Relaxed point defects in CaAl2O4 (P21/m)

Each is one defect in a periodic cell, named by the atoms that it adds and removes. Nearby atoms may have rearranged, and its site needn't be the most stable one. Unless it was free, the lattice is the bulk crystal's, which may come from another functional.

One Ca vacancy (Al24Ca11O48, net moment 2 μB), relaxed in r2SCAN:
83
Lattice="6.4856 -5.6355 -5.4275 6.4856 5.6355 -5.4275 -11.2724 0 21.8115" pbc="T T T"
O 9.744 -0.008 -6.466
Al 8.917 1.409 -5.526
Al 6.495 -0.003 -5.392
Al 6.495 2.821 -5.392
Al 8.945 -1.403 -5.314
O 5.627 -4.227 -4.536
O 5.627 1.409 -4.467
O 5.69 -1.42 -4.439
O 8.126 0.004 -4.359
O 5.69 4.238 -4.439
Ca 4.245 -4.227 -2.723
Ca 7.273 -1.61 -2.688
Ca 4.193 1.409 -2.686
O 3.259 -2.81 -1.039
O 3.277 -0.015 -1.022
O 3.277 2.833 -1.022
O 5.768 -1.437 -0.91
O 5.651 1.409 -0.9
Al 4.898 -2.836 0.04
Al 4.908 -0.091 -0.002
Al 2.37 1.409 0
Al 4.908 2.909 -0.002
Al 2.459 -1.415 0.114
O 4.081 1.409 0.861
O 4.024 -4.227 0.961
O 4.087 -1.425 1.009
O 1.622 0 0.971
O 1.622 2.818 0.971
O 1.64 -2.821 1.068
O 6.51 0.009 1.103
Ca 0.787 -1.208 2.74
Ca 2.583 -4.227 2.757
O 1.645 -2.813 4.446
O -0.717 -1.38 4.517
O 1.652 -0.058 4.522
O -0.781 1.409 4.465
O 1.652 2.876 4.522
Al 0.859 1.409 5.295
Al 0.835 -4.227 5.4
Al 3.267 -0.064 5.455
Al -1.588 0.018 5.467
Al 0.868 -1.403 5.61
Al 0.868 4.221 5.61
O -2.399 -1.393 6.437
O 2.488 1.409 6.393
O 0.025 -2.827 6.53
O 2.493 -1.436 6.514
O 0.03 0.017 6.55
O 0.03 2.8 6.55
Ca -0.966 -1.423 8.208
Ca 0.997 1.409 8.195
Ca -0.966 4.24 8.208
O 0.042 -2.815 9.908
O -4.841 -0.005 9.874
O 0.054 -0.019 9.875
O -2.395 1.409 9.937
O 0.054 2.837 9.875
O -2.394 -4.227 10.047
O -2.331 -1.387 10.007
O -2.331 4.205 10.007
Al -0.762 1.409 10.816
Al -3.218 -2.753 10.882
Al -3.195 0.015 10.937
Al 1.701 -0.004 10.914
Al -3.195 2.803 10.937
Al -0.722 -1.4 11.062
O -3.993 -1.382 11.941
O -4.056 1.409 11.873
O -1.554 -2.822 11.998
O -1.55 0.022 11.99
O -1.55 2.796 11.99
Ca -2.519 -1.4 13.665
Ca -5.445 1.409 13.673
Ca -2.519 4.218 13.665
O -3.984 -4.227 15.338
O -6.444 -0.003 15.336
O -3.94 -1.378 15.424
O -3.99 1.409 15.42
O -3.94 4.196 15.424
Al -4.784 -2.814 16.341
Al -7.221 1.409 16.313
Al -7.207 -1.418 16.49
O -8.04 0.004 17.425
